Relaxed point defects in SnSiTi2Ru4 (P4/mmm)

Each is one defect in a periodic cell, named by the atoms that it adds and removes. Nearby atoms may have rearranged, and its site needn't be the most stable one. Unless it was free, the lattice is the bulk crystal's, which may come from another functional.

Ru in place of one Ti atom (Ru73Si18Sn18Ti35, charge +1, atomic moments summing to 1 μB), relaxed in r2SCAN:
144
Lattice="-4.3102 -12.9305 0 -8.6203 8.6203 -6.1418 4.3102 4.3102 -12.2837" pbc="T T T"
Ru -6.467 0.013 -16.811
Ru -6.466 4.289 -16.812
Ru -4.31 6.461 -16.819
Ru -4.307 10.778 -16.817
Si -6.465 -2.161 -15.352
Ti -8.624 -0.004 -15.351
Ti -4.308 -0.004 -15.352
Ti -4.307 4.312 -15.351
Si -6.465 6.468 -15.352
Si -2.156 6.463 -15.353
Ti -4.311 8.618 -15.354
Si -6.464 2.154 -15.314
Ru -2.154 -4.311 -13.892
Ru -8.623 -2.155 -13.892
Ru -4.309 -2.158 -13.893
Ru -6.463 -0.005 -13.89
Ru -2.154 -0.001 -13.892
Ru -8.627 2.154 -13.892
Ru -4.307 2.151 -13.891
Ru 0.003 2.155 -13.891
Ru -6.465 4.313 -13.892
Ru -2.156 4.309 -13.892
Ru -4.312 6.46 -13.894
Ru 0.001 6.463 -13.891
Ru -6.465 8.623 -13.89
Ru -2.154 8.617 -13.892
Ti -2.159 -6.466 -12.283
Sn -4.311 -4.313 -12.284
Sn 0.002 -4.315 -12.284
Ti -6.462 -2.161 -12.283
Ti -2.151 -2.159 -12.283
Sn -8.621 -0.001 -12.284
Sn -4.306 -0.004 -12.281
Sn 0.003 0.002 -12.283
Ti -6.464 2.154 -12.281
Ti -2.151 2.154 -12.281
Ti 2.158 2.161 -12.283
Sn -4.308 4.31 -12.282
Sn -0.001 4.311 -12.283
Ti -6.466 6.464 -12.284
Ti -2.154 6.462 -12.284
Sn -4.309 8.616 -12.285
Ru -4.306 -6.464 -10.676
Ru 0.02 -6.465 -10.669
Ru -6.467 -4.315 -10.674
Ru -2.152 -4.313 -10.675
Ru -8.616 -2.156 -10.675
Ru -4.304 -2.158 -10.675
Ru 0.006 -2.157 -10.676
Ru -6.467 -0.004 -10.677
Ru -2.151 -0.004 -10.675
Ru 2.157 -0.002 -10.676
Ru -8.62 2.154 -10.675
Ru -4.308 2.153 -10.676
Ru 0.005 2.158 -10.673
Ru -6.467 4.305 -10.678
Ru -2.155 4.307 -10.674
Ru 2.158 4.311 -10.676
Ru -4.309 6.466 -10.674
Ru -6.468 8.615 -10.676
Si -10.778 -2.155 -9.254
Si -2.159 -6.464 -9.21
Ti -8.62 -4.315 -9.216
Ti -4.311 -4.312 -9.213
Ti -0.003 -4.308 -9.21
Si -6.463 -2.158 -9.215
Si -2.155 -2.155 -9.211
Ti -8.619 0.001 -9.217
Ti -4.311 -0.003 -9.214
Ti 0.001 0 -9.212
Si -6.466 2.153 -9.215
Si -2.156 2.154 -9.213
Si 2.154 2.155 -9.21
Ti -8.621 4.31 -9.214
Ti -4.313 4.308 -9.214
Ti -0.002 4.312 -9.212
Si -6.467 6.461 -9.215
Si -2.157 6.464 -9.215
Ru -10.777 -4.292 -7.756
Ru -6.47 -4.309 -7.75
Ru -2.155 -4.307 -7.751
Ru -8.643 -2.158 -7.757
Ru -0.003 -2.158 -7.752
Ru -10.776 -0.016 -7.757
Ru -6.47 -0.002 -7.75
Ru -2.157 0.001 -7.751
Ru -8.625 2.15 -7.751
Ru -4.317 2.15 -7.753
Ru -2.161 4.312 -7.751
Ru -4.317 6.465 -7.75
Ru -2.155 -8.619 -7.749
Ru -4.318 -6.464 -7.75
Ru -4.316 -2.158 -7.75
Ru -0.004 2.155 -7.749
Ru -6.468 4.31 -7.75
Ru -8.622 6.468 -7.748
Sn -4.317 -8.618 -6.144
Ti -6.472 -6.463 -6.143
Ti -2.161 -6.462 -6.142
Sn -12.926 -4.306 -6.141
Sn -8.626 -4.308 -6.142
Sn -4.311 -4.309 -6.142
Sn -0.003 -4.309 -6.14
Ru -10.777 -2.156 -6.142
Ti -6.463 -2.156 -6.143
Ti -2.158 -2.154 -6.142
Sn -8.627 -0.007 -6.143
Sn -4.311 -0.002 -6.143
Sn -0.004 -0.001 -6.144
Ti -6.471 2.148 -6.143
Ti -2.162 2.154 -6.145
Ti 2.151 2.154 -6.144
Sn -8.621 4.309 -6.142
Sn -4.315 4.306 -6.143
Ti -6.467 6.459 -6.142
Ru -6.469 -8.621 -4.534
Ru -2.159 -8.618 -4.536
Ru -8.621 -6.465 -4.534
Ru -4.313 -6.465 -4.532
Ru -6.468 -4.311 -4.534
Ru -2.158 -4.309 -4.534
Ru -8.635 -2.156 -4.526
Ru -4.313 -2.155 -4.535
Ru 0.001 -2.151 -4.532
Ru -6.471 -0.005 -4.536
Ru -2.156 -0.001 -4.533
Ru -4.314 2.154 -4.535
Ru -0.006 2.157 -4.535
Ru -6.469 4.308 -4.536
Ti -4.315 -8.619 -3.073
Si -6.466 -6.466 -3.071
Si -2.156 -6.462 -3.074
Ti -4.31 -4.309 -3.07
Si -6.46 -2.156 -3.068
Si -2.156 -2.155 -3.072
Ti -4.311 -0.001 -3.071
Ti -0.005 -0.004 -3.074
Si -2.161 2.154 -3.074
Ti -4.313 4.307 -3.072
Ru -4.298 -10.777 -1.616
Ru -4.311 -6.468 -1.607
Ru -2.153 -4.31 -1.606
Ru -2.151 0.003 -1.605
Ti -2.155 -6.461 0

Si in place of one Ru atom (Ru71Si19Sn18Ti36, charge +2), relaxed in r2SCAN:
144
Lattice="-4.3102 -12.9305 0 -8.6203 8.6203 -6.1418 4.3102 4.3102 -12.2837" pbc="T T T"
Ru -6.504 0.047 -16.809
Ru -6.497 4.269 -16.812
Ru -4.321 6.458 -16.819
Ru -4.31 10.776 -16.826
Si -6.461 -2.166 -15.352
Ti -4.298 -0.012 -15.35
Ti -4.291 4.323 -15.351
Si -6.457 6.476 -15.354
Si -2.149 6.466 -15.352
Ti -4.308 8.612 -15.358
Ti -0.001 8.617 -15.351
Ti -8.62 -0.077 -15.334
Si -6.335 2.158 -15.273
Ru -8.623 2.154 -14.018
Ru -2.154 -4.307 -13.897
Ru -8.621 -2.156 -13.894
Ru -4.314 -2.157 -13.887
Ru -6.46 0.007 -13.891
Ru -2.154 -0.002 -13.89
Ru -4.288 2.154 -13.874
Ru 0.001 2.158 -13.891
Ru -6.459 4.303 -13.893
Ru -2.149 4.312 -13.889
Ru -4.311 6.465 -13.892
Ru 0.013 6.468 -13.887
Ru -6.463 8.619 -13.892
Ru -2.154 8.621 -13.889
Ti -2.112 -6.464 -12.276
Sn -4.3 -4.316 -12.28
Sn 0.001 -4.315 -12.308
Ti -6.461 -2.16 -12.275
Ti -2.156 -2.154 -12.287
Sn -8.619 0.01 -12.291
Sn -4.304 -0.004 -12.277
Sn 0.002 0.002 -12.288
Ti -6.458 2.154 -12.262
Ti -2.138 2.158 -12.273
Ti 2.154 2.154 -12.292
Sn -8.62 4.297 -12.293
Sn -4.305 4.314 -12.279
Sn 0.014 4.317 -12.281
Ti -6.46 6.464 -12.277
Ti -2.145 6.465 -12.283
Sn -4.308 8.617 -12.281
Ru -4.297 -6.465 -10.665
Ru -2.117 -4.361 -10.665
Ru -6.462 -4.31 -10.675
Ru -8.618 -2.153 -10.677
Ru -4.296 -2.161 -10.674
Ru 0.004 -2.157 -10.685
Ru -6.464 -0.003 -10.677
Ru -2.147 -0.003 -10.673
Ru 2.156 -0.001 -10.679
Ru -8.616 2.156 -10.685
Ru -4.305 2.155 -10.677
Ru 0.017 2.162 -10.677
Ru -6.464 4.305 -10.68
Ru -2.149 4.31 -10.675
Ru 2.191 4.353 -10.663
Ru -4.305 6.466 -10.671
Ru -6.465 8.617 -10.681
Si -0.009 -6.466 -10.456
Ti -8.626 -4.308 -9.21
Ti -4.328 -4.296 -9.208
Ti 0.004 -4.231 -9.194
Si -10.776 -2.156 -9.223
Si -6.473 -2.155 -9.207
Si -2.16 -2.146 -9.208
Ti -8.625 -0.004 -9.214
Ti -4.311 0.002 -9.211
Ti 0.002 0.004 -9.216
Si 2.151 2.144 -9.21
Si -6.462 2.153 -9.211
Si -2.155 2.155 -9.209
Ti -8.62 4.309 -9.218
Ti -4.311 4.31 -9.212
Ti -0.018 4.298 -9.21
Si -6.466 6.464 -9.215
Si -2.162 6.467 -9.212
Si -2.291 -6.466 -9.125
Ru -10.781 -4.31 -7.755
Ru -2.159 -4.316 -7.75
Ru -4.315 -2.154 -7.751
Ru -0.001 -2.159 -7.752
Ru -10.78 0.001 -7.759
Ru -6.469 -0.001 -7.751
Ru -2.156 0 -7.751
Ru -8.625 2.151 -7.758
Ru -4.315 2.154 -7.752
Ru 0.001 2.154 -7.755
Ru -6.467 4.312 -7.753
Ru -8.623 6.462 -7.758
Ru -2.159 -8.613 -7.749
Ru -4.338 -6.462 -7.734
Ru -6.473 -4.308 -7.746
Ru -8.64 -2.157 -7.747
Ru -2.161 4.315 -7.75
Ru -4.319 6.467 -7.748
Sn -4.317 -8.62 -6.144
Ti -6.486 -6.461 -6.132
Ti -2.163 -6.464 -6.12
Sn -8.635 -4.303 -6.139
Sn -4.317 -4.303 -6.138
Ti -10.817 -2.152 -6.134
Ti -6.475 -2.153 -6.14
Ti -2.16 -2.153 -6.137
Sn -8.63 -0.006 -6.143
Sn -4.313 0 -6.142
Sn -0.001 0 -6.146
Ti -6.469 2.151 -6.144
Ti -2.16 2.156 -6.144
Ti 2.153 2.154 -6.137
Sn -8.621 4.306 -6.147
Sn -4.317 4.31 -6.141
Ti -6.467 6.462 -6.148
Ru 0 2.156 -4.555
Ru -6.472 -8.616 -4.535
Ru -2.154 -8.616 -4.541
Ru -8.636 -6.457 -4.53
Ru -4.312 -6.46 -4.539
Ru -6.473 -4.308 -4.532
Ru -2.155 -4.314 -4.538
Ru -8.631 -2.152 -4.522
Ru -4.311 -2.153 -4.532
Ru 0.002 -2.161 -4.541
Ru -6.469 -0.001 -4.534
Ru -2.157 -0.003 -4.539
Ru -4.312 2.156 -4.532
Ru -6.471 4.309 -4.533
Ti -4.312 -8.617 -3.091
Si -6.468 -6.464 -3.07
Si -2.16 -6.464 -3.072
Ti -4.312 -4.306 -3.072
Si -6.46 -2.153 -3.071
Si -2.156 -2.155 -3.075
Ti -4.308 0.004 -3.069
Ti -0.001 -0.006 -3.091
Si -2.159 2.155 -3.081
Ru -4.315 -10.776 -1.643
Ru -4.313 -6.462 -1.615
Ru -2.155 -4.308 -1.611
Ru -2.153 0.002 -1.614
Ti -2.152 -6.464 -0.01
Sn -0.002 0.005 -0.024

Sn in place of one Ru atom (Ru71Si18Sn19Ti36, charge +2), relaxed in r2SCAN:
144
Lattice="-4.3102 -12.9305 0 -8.6203 8.6203 -6.1418 4.3102 4.3102 -12.2837" pbc="T T T"
Ru -6.494 0.028 -16.815
Ru -6.489 4.286 -16.818
Ru -4.313 6.463 -16.817
Ru -4.31 10.763 -16.818
Si -6.454 -2.167 -15.354
Ti -4.299 -0.015 -15.352
Ti -4.292 4.326 -15.352
Si -6.451 6.477 -15.355
Si -2.156 6.466 -15.356
Ti -4.308 8.608 -15.354
Ti -0.006 8.619 -15.355
Ti -8.62 -0.127 -15.292
Si -6.289 2.157 -15.228
Ru -2.162 -4.301 -13.906
Ru -8.622 -2.169 -13.882
Ru -4.313 -2.156 -13.888
Ru -6.455 0.001 -13.881
Ru -2.154 0.001 -13.89
Ru -8.621 2.154 -13.931
Ru -4.274 2.154 -13.864
Ru 0 2.158 -13.893
Ru -6.453 4.31 -13.882
Ru -2.149 4.314 -13.889
Ru -4.311 6.464 -13.889
Ru 0.001 6.467 -13.893
Ru -6.463 8.619 -13.889
Ru -2.155 8.62 -13.889
Ti -2.176 -6.465 -12.349
Sn -4.304 -4.311 -12.278
Sn 0 -4.254 -12.347
Ti -6.46 -2.161 -12.272
Ti -2.163 -2.147 -12.284
Sn -8.619 0.005 -12.279
Sn -4.302 -0.002 -12.274
Sn 0.001 0.003 -12.288
Ti 2.148 2.146 -12.29
Ti -6.46 2.155 -12.252
Ti -2.136 2.158 -12.269
Sn -8.619 4.302 -12.281
Sn -4.301 4.314 -12.275
Sn 0.009 4.312 -12.278
Ti -6.458 6.467 -12.272
Ti -2.148 6.464 -12.282
Sn -4.307 8.61 -12.276
Ru -4.304 -6.465 -10.663
Ru -6.461 -4.312 -10.673
Ru -2.128 -4.341 -10.672
Ru -8.617 -2.157 -10.675
Ru -4.306 -2.155 -10.672
Ru 0.004 -2.144 -10.677
Ru -6.463 -0.002 -10.675
Ru -2.149 -0.003 -10.67
Ru 2.156 -0.001 -10.677
Ru -8.616 2.155 -10.674
Ru -4.302 2.155 -10.672
Ru 0.01 2.156 -10.675
Ru -6.461 4.306 -10.677
Ru -2.149 4.31 -10.672
Ru 2.181 4.333 -10.67
Ru -4.304 6.464 -10.669
Ru -6.465 8.617 -10.68
Sn -0.007 -6.466 -10.546
Ti -8.619 -4.313 -9.212
Ti -4.326 -4.293 -9.209
Ti 0.004 -4.182 -9.153
Si -10.776 -2.156 -9.231
Si -6.466 -2.154 -9.21
Si -2.168 -2.145 -9.21
Ti -8.619 -0.002 -9.215
Ti -4.311 0.004 -9.208
Ti 0.001 0.009 -9.212
Si 2.144 2.142 -9.211
Si -6.462 2.153 -9.208
Si -2.156 2.154 -9.207
Ti -8.62 4.302 -9.219
Ti -4.31 4.307 -9.209
Ti -0.017 4.294 -9.21
Si -6.464 6.458 -9.218
Si -2.163 6.466 -9.21
Si -2.338 -6.467 -9.08
Ru -10.772 -4.317 -7.764
Ru -8.628 -2.158 -7.752
Ru -10.772 0.007 -7.766
Ru -6.469 -0.001 -7.75
Ru -8.625 2.15 -7.753
Ru -4.315 2.154 -7.751
Ru 0 2.155 -7.754
Ru -6.466 4.309 -7.753
Ru -8.623 6.444 -7.774
Ru -2.164 -8.619 -7.739
Ru -4.353 -6.462 -7.724
Ru -6.473 -4.306 -7.747
Ru -2.164 -4.31 -7.74
Ru -4.315 -2.153 -7.748
Ru -0.002 -2.146 -7.74
Ru -2.156 0 -7.749
Ru -2.162 4.313 -7.749
Ru -4.318 6.464 -7.748
Ti -10.757 -2.154 -6.203
Sn -8.622 8.563 -6.204
Sn -4.319 -8.621 -6.141
Ti -6.488 -6.463 -6.129
Ti -2.16 -6.464 -6.11
Sn -8.63 -4.308 -6.137
Sn -4.32 -4.302 -6.136
Ti -6.471 -2.152 -6.14
Ti -2.162 -2.149 -6.133
Sn -8.626 -0.002 -6.14
Sn -4.314 0.002 -6.143
Sn -0.002 0.006 -6.142
Ti 2.153 2.149 -6.135
Ti -10.767 2.164 -6.148
Ti -6.467 2.152 -6.144
Ti -2.163 2.156 -6.147
Sn -8.62 4.305 -6.147
Sn -4.316 4.307 -6.142
Ti -6.46 6.454 -6.146
Ru 0 2.156 -4.553
Ru -6.472 -8.62 -4.536
Ru -2.156 -8.619 -4.54
Ru -8.628 -6.464 -4.53
Ru -4.315 -6.46 -4.54
Ru -6.473 -4.307 -4.531
Ru -2.158 -4.312 -4.537
Ru -8.623 -2.153 -4.52
Ru 0.002 -2.158 -4.542
Ru -4.312 -2.15 -4.533
Ru -6.468 -0.001 -4.535
Ru -2.158 -0.002 -4.539
Ru -4.313 2.155 -4.532
Ru -6.469 4.309 -4.534
Ti -4.313 -8.617 -3.095
Si -6.47 -6.46 -3.074
Si -2.158 -6.46 -3.075
Ti -4.314 -4.299 -3.076
Si -6.459 -2.152 -3.07
Si -2.158 -2.158 -3.079
Ti -4.315 0.002 -3.073
Ti -0.002 -0.005 -3.095
Si -2.158 2.155 -3.092
Ru -4.314 -10.777 -1.637
Ru -4.314 -6.444 -1.63
Ru -2.156 -4.308 -1.613
Ru -2.162 -0.005 -1.623

One Ti vacancy (Ru72Si18Sn18Ti35, charge -4), relaxed in r2SCAN:
143
Lattice="-4.3102 -12.9305 0 -8.6203 8.6203 -6.1418 4.3102 4.3102 -12.2837" pbc="T T T"
Ru -6.464 -0.045 -16.756
Ru -6.467 4.352 -16.755
Ru -4.297 6.459 -16.824
Ru -4.318 10.783 -16.831
Si -6.465 -2.135 -15.368
Ti -8.609 0.009 -15.359
Ti -4.32 0.01 -15.353
Si -6.466 2.153 -15.398
Si -2.174 2.154 -15.363
Ti -4.32 4.3 -15.354
Si -6.465 6.445 -15.369
Si -2.153 6.467 -15.36
Ti -4.308 8.62 -15.368
Ru -2.148 -4.299 -13.886
Ru -8.621 -2.16 -13.902
Ru -4.315 -2.157 -13.89
Ru -6.465 0.005 -13.861
Ru -2.156 0.003 -13.887
Ru -8.621 2.157 -13.862
Ru -4.315 2.156 -13.858
Ru -0.012 2.151 -13.893
Ru -6.466 4.312 -13.86
Ru -2.151 4.313 -13.887
Ru -4.309 6.466 -13.893
Ru -0.002 6.466 -13.898
Ru -6.465 8.613 -13.905
Ru -2.151 8.626 -13.896
Ti -2.117 -6.466 -12.287
Sn 0.068 -4.38 -12.285
Sn -4.306 -4.313 -12.285
Ti -6.469 -2.152 -12.285
Ti -2.144 -2.171 -12.285
Sn -8.62 0 -12.284
Sn -4.308 -0.005 -12.274
Sn 0.002 -0.005 -12.286
Ti -6.466 2.158 -12.281
Ti -2.159 2.154 -12.286
Ti 2.167 2.162 -12.289
Sn -4.307 4.315 -12.274
Sn 0.006 4.312 -12.288
Ti -6.465 6.465 -12.284
Ti -2.149 6.469 -12.286
Sn -4.306 8.617 -12.294
Ti -6.464 10.771 -12.286
Ru -4.306 -6.466 -10.674
Ru -6.46 -4.312 -10.678
Ru -2.149 -4.303 -10.681
Ru -8.62 -2.157 -10.705
Ru -4.316 -2.155 -10.669
Ru -0.012 -2.165 -10.682
Ru -6.464 0 -10.667
Ru -2.158 0 -10.672
Ru 2.153 -0.007 -10.679
Ru -8.62 2.159 -10.665
Ru -4.307 2.158 -10.661
Ru -0.001 2.152 -10.681
Ru -6.465 4.317 -10.662
Ru -2.151 4.311 -10.675
Ru 2.164 4.297 -10.689
Ru -4.304 6.466 -10.675
Ru -6.465 8.618 -10.707
Ru -0.043 -6.465 -10.616
Si -6.462 -6.461 -9.21
Si -2.135 -6.467 -9.226
Ti -8.629 -4.299 -9.212
Ti -4.31 -4.311 -9.213
Ti 0.009 -4.322 -9.214
Si -10.776 -2.155 -9.169
Si -6.486 -2.154 -9.199
Si -2.158 -2.16 -9.216
Ti -8.632 -0.01 -9.208
Ti -4.322 0 -9.204
Ti 0 -0.012 -9.222
Si -6.47 2.158 -9.201
Si -2.155 2.155 -9.213
Si 2.159 2.152 -9.224
Ti -8.623 4.31 -9.199
Ti -4.311 4.322 -9.204
Ti 0.012 4.31 -9.222
Si -6.466 6.485 -9.199
Ru -2.156 -8.621 -7.759
Ru -4.305 -6.466 -7.756
Ru -10.774 -4.353 -7.813
Ru -8.578 -2.156 -7.81
Ru -4.314 -2.156 -7.752
Ru -0.006 -2.157 -7.75
Ru -10.777 0.045 -7.811
Ru -0.004 2.151 -7.764
Ru -2.153 4.31 -7.753
Ru -6.471 -4.318 -7.744
Ru -2.16 -4.309 -7.747
Ru -6.474 0.013 -7.736
Ru -2.16 -0.001 -7.75
Ru -8.613 2.147 -7.736
Ru -4.309 2.158 -7.744
Ru -6.463 4.317 -7.747
Ru -8.634 6.471 -7.744
Ru -4.299 6.474 -7.743
Sn -4.313 -8.617 -6.152
Sn -0.003 -0.006 -6.151
Ti -2.152 -6.47 -6.141
Ti -6.477 -6.45 -6.141
Sn -4.315 -4.308 -6.141
Sn -0.005 -4.307 -6.131
Sn -12.862 -4.242 -6.145
Sn -8.689 -4.241 -6.14
Ti -6.503 -2.155 -6.138
Ti -2.162 -2.16 -6.139
Sn -8.689 -0.069 -6.139
Sn -4.317 -0.003 -6.138
Ti -10.775 2.117 -6.141
Ti -6.477 2.148 -6.136
Ti -2.152 2.155 -6.14
Sn -8.62 4.31 -6.142
Sn -4.313 4.315 -6.14
Ti -6.466 6.502 -6.142
Ru -2.156 -8.626 -4.564
Ru 0.005 2.153 -4.567
Ru -6.465 -8.624 -4.538
Ru -8.606 -6.455 -4.54
Ru -4.306 -6.464 -4.536
Ru -6.473 -4.322 -4.54
Ru -2.16 -4.316 -4.53
Ru -8.571 -2.155 -4.469
Ru -4.309 -2.156 -4.527
Ru -0.001 -2.157 -4.532
Ru -6.472 0.01 -4.536
Ru -2.159 -0.004 -4.539
Ru -4.299 2.158 -4.532
Ru -6.462 4.312 -4.529
Ti -8.611 -8.611 -3.072
Ti -4.301 -8.63 -3.073
Si -6.465 -6.466 -3.071
Si -2.156 -6.486 -3.057
Ti -4.32 -4.32 -3.069
Si -2.157 -2.157 -3.066
Ti -4.31 -0.001 -3.071
Ti 0.009 0.009 -3.072
Si -2.136 2.155 -3.062
Ru -4.359 -10.776 -1.673
Ru -4.325 -6.476 -1.602
Ru -2.159 -4.313 -1.612
Ru -2.148 -0.011 -1.606

One Ru vacancy (Ru71Si18Sn18Ti36, charge -2), relaxed in r2SCAN:
143
Lattice="-4.3102 -12.9305 0 -8.6203 8.6203 -6.1418 4.3102 4.3102 -12.2837" pbc="T T T"
Ru -6.442 -0.01 -16.812
Ru -6.443 4.321 -16.811
Ru -4.287 6.481 -16.81
Ru -4.306 10.801 -16.822
Si -6.462 -2.143 -15.358
Ti -8.621 0.125 -15.415
Si -6.505 2.155 -15.398
Si -6.463 6.459 -15.36
Ti -4.306 8.642 -15.359
Ti -4.304 -0.003 -15.347
Si -2.15 2.153 -15.348
Ti -4.303 4.316 -15.346
Si -2.145 6.472 -15.347
Ru -2.147 -4.313 -13.881
Ru -4.31 -2.154 -13.888
Ru -8.625 -2.122 -13.919
Ru -6.469 0.008 -13.892
Ru -2.153 -0.003 -13.886
Ru -0.002 2.149 -13.888
Ru -8.622 2.156 -13.889
Ru -4.316 2.156 -13.894
Ru -6.466 4.31 -13.892
Ru -2.151 4.313 -13.886
Ru -4.307 6.472 -13.888
Ru 0.015 6.465 -13.879
Ru -6.464 8.62 -13.9
Ru -2.154 8.631 -13.89
Sn -4.317 -4.307 -12.279
Ti -2.148 -2.17 -12.277
Ti 2.149 -2.165 -12.275
Ti -6.476 -2.14 -12.291
Sn -8.624 0.008 -12.28
Sn -4.317 0.002 -12.282
Sn -0.001 -0.014 -12.28
Ti -6.468 2.158 -12.28
Ti -2.159 2.15 -12.284
Ti 2.164 2.164 -12.278
Sn -8.621 4.304 -12.28
Sn -4.313 4.312 -12.284
Sn -0.002 4.305 -12.281
Ti -6.467 6.457 -12.296
Ti -2.15 6.47 -12.28
Sn -4.313 8.637 -12.29
Sn 0.001 -8.496 -12.208
Ti -2.119 -6.465 -12.217
Sn 0.001 -4.436 -12.208
Ru -4.323 -6.465 -10.67
Ru -6.476 -4.306 -10.672
Ru -2.179 -4.302 -10.671
Ru 0.002 -2.18 -10.68
Ru -8.626 -2.147 -10.67
Ru -4.335 -2.144 -10.671
Ru -6.476 0.008 -10.667
Ru -2.162 -0.011 -10.676
Ru 2.155 -0.001 -10.677
Ru -0.018 2.138 -10.678
Ru -4.311 2.157 -10.67
Ru -6.466 4.313 -10.669
Ru -2.161 4.308 -10.674
Ru 2.133 4.295 -10.672
Ru -4.312 6.47 -10.677
Ru -6.467 8.617 -10.68
Ru -8.622 2.162 -10.649
Si -2.119 -6.466 -9.256
Ti 0.001 -4.432 -9.269
Ti -8.635 -4.305 -9.206
Ti -4.319 -4.307 -9.208
Si -10.784 -2.156 -9.209
Si -6.478 -2.151 -9.207
Si -2.159 -2.168 -9.218
Ti -8.634 0.003 -9.196
Ti -4.317 -0.002 -9.211
Ti -0.003 -0.023 -9.221
Si -2.157 2.148 -9.215
Si -6.472 2.159 -9.204
Si 2.152 2.161 -9.22
Ti -8.621 4.323 -9.196
Ti -4.313 4.313 -9.212
Ti -0.006 4.303 -9.21
Si -6.469 6.474 -9.204
Si -2.159 6.467 -9.212
Ru -2.154 -8.614 -7.754
Ru -4.309 -6.466 -7.756
Ru -2.156 -4.315 -7.75
Ru -0.004 -2.191 -7.775
Ru -2.158 -0.01 -7.753
Ru -0.006 2.146 -7.758
Ru -10.781 -4.308 -7.741
Ru -6.47 -4.309 -7.745
Ru -8.639 -2.156 -7.737
Ru -4.32 -2.158 -7.747
Ru -10.782 0 -7.737
Ru -6.467 0.003 -7.741
Ru -8.621 2.161 -7.732
Ru -4.313 2.154 -7.748
Ru -6.464 4.316 -7.744
Ru -2.158 4.309 -7.749
Ru -8.621 6.499 -7.725
Ru -4.311 6.465 -7.749
Sn 0.002 -0.02 -6.155
Ti 2.155 2.162 -6.157
Sn -4.306 -8.62 -6.148
Ti -6.459 -6.468 -6.14
Ti -2.157 -6.465 -6.137
Sn -8.616 -4.313 -6.136
Sn -4.308 -4.313 -6.139
Ti -10.809 -2.153 -6.076
Ti -6.472 -2.156 -6.13
Ti -2.152 -2.17 -6.15
Sn -8.615 0.004 -6.134
Sn -4.307 -0.004 -6.136
Ti -2.149 2.148 -6.142
Ti -6.461 2.161 -6.131
Sn -8.617 4.325 -6.135
Sn -4.306 4.311 -6.137
Ti -6.472 6.479 -6.133
Ru 0.006 2.148 -4.57
Ru -6.455 -8.63 -4.533
Ru -2.156 -8.621 -4.529
Ru -8.592 -6.474 -4.526
Ru -4.305 -6.467 -4.525
Ru -6.458 -4.314 -4.527
Ru -2.155 -4.312 -4.524
Ru -8.603 -2.153 -4.525
Ru -4.303 -2.16 -4.526
Ru 0.004 -2.161 -4.529
Ru -6.456 0.001 -4.525
Ru -2.149 -0.009 -4.535
Ru -4.299 2.154 -4.527
Ru -6.455 4.317 -4.528
Ti -8.604 -8.622 -3.061
Ti -4.307 -8.628 -3.063
Si -6.455 -6.476 -3.06
Si -2.157 -6.47 -3.054
Ti -4.307 -4.325 -3.058
Si -2.15 -2.152 -3.059
Ti -4.295 0.001 -3.059
Ti 0.003 0.002 -3.066
Si -2.142 2.151 -3.066
Ru -4.311 -10.778 -1.652
Ru -4.311 -6.499 -1.582
Ru -2.154 -4.308 -1.601
Ru -2.147 0.001 -1.6
